CrCuMn2O4F4 (Immm)

This crystal was built from CuMnO2F2 (Cmmm; itself a constructed crystal) by replacing 50% of the Cu by Cr in an ordered pattern.

r2SCAN+rVV10: meta-GGA DFT (our DFT code), gave the structure
BEEF-vdW: plane-wave DFT (VASP), at the r2SCAN+rVV10 geometry

Computing times, on virtual CPUs of a shared AMD EPYC server
Method | k-points | One run
r2SCAN+rVV10 (our DFT code) | 7×7×7 | 56 s on 2 CPUs
r2SCAN+rVV10 (VASP) | 7×7×7 | not given
BEEF-vdW (VASP) | 7×7×7 | not given
r2SCAN (our DFT code) | 7×7×7 | 72 s on 1 CPU
HSE06 (our DFT code) | 7×7×7 | 65 s on 12 CPUs
HSEsol (our DFT code) | 7×7×7 | 62 s on 12 CPUs
One run is the wall time to compute the 12-atom cell from scratch, at fixed geometry with those k-points, plus any analysis of its bands, orbitals and charges, which differs between methods.

r2SCAN+rVV10 tends to overstate a metal's moments. r2SCAN+rVV10 often misses the gap of magnetic compounds like this one. The formation energy's elemental references include antiferromagnetic fcc Mn. BEEF-vdW is a GGA with nonlocal correlation for dispersion forces, fitted with surface chemistry in mind. The density of states is a broadened average over interpolated bands, and can be 20% or more from the value at the Fermi level itself. Bulk CrCuMn2O4F4 was computed with parallel spins. At its relaxed geometry under rVV10, the lower of two antiparallel starts ends about 30 meV per magnetic atom higher, and no other order was tried.

data_CrCuMn2O4F4
_symmetry_space_group_name_H-M 'Immm'
_symmetry_Int_Tables_number 71
_cell_length_a 5.985
_cell_length_b 6.074
_cell_length_c 6.961
_cell_angle_alpha 90
_cell_angle_beta 90
_cell_angle_gamma 90
loop_
_atom_site_label
_atom_site_fract_x
_atom_site_fract_y
_atom_site_fract_z
O1 0.2489 0.1987 0
F1 0 0.5 0.1858
F2 0 0 0.2897
Mn1 0.2488 0.5 0
Cr1 0 0 0
Cu1 0.5 0 0

Its r2SCAN+rVV10 energy of mixing from CuMnO2F2 and CrMnO2F2 in the Cmmm structure is +11 meV/atom.

Formation energy (eV/atom): r2SCAN+rVV10 gives −2.184
Spin moment per atom (μB): r2SCAN+rVV10 gives 0.92, BEEF-vdW gives 0.87
Volume per atom (Å³): r2SCAN+rVV10 gives 10.54
Density of states within 0.4 eV of E_F (states/eV per atom): r2SCAN+rVV10 gives 0.30, BEEF-vdW gives 0.45

It has no band gap in r2SCAN+rVV10, and the states at the Fermi level are mainly O p and Cr d. Local-orbital LDA in the program CP2K has no result, as it didn't converge within the allowed steps. PBEsol+DMFT in the program w2dynamics has no result, as its self-consistent loop didn't settle.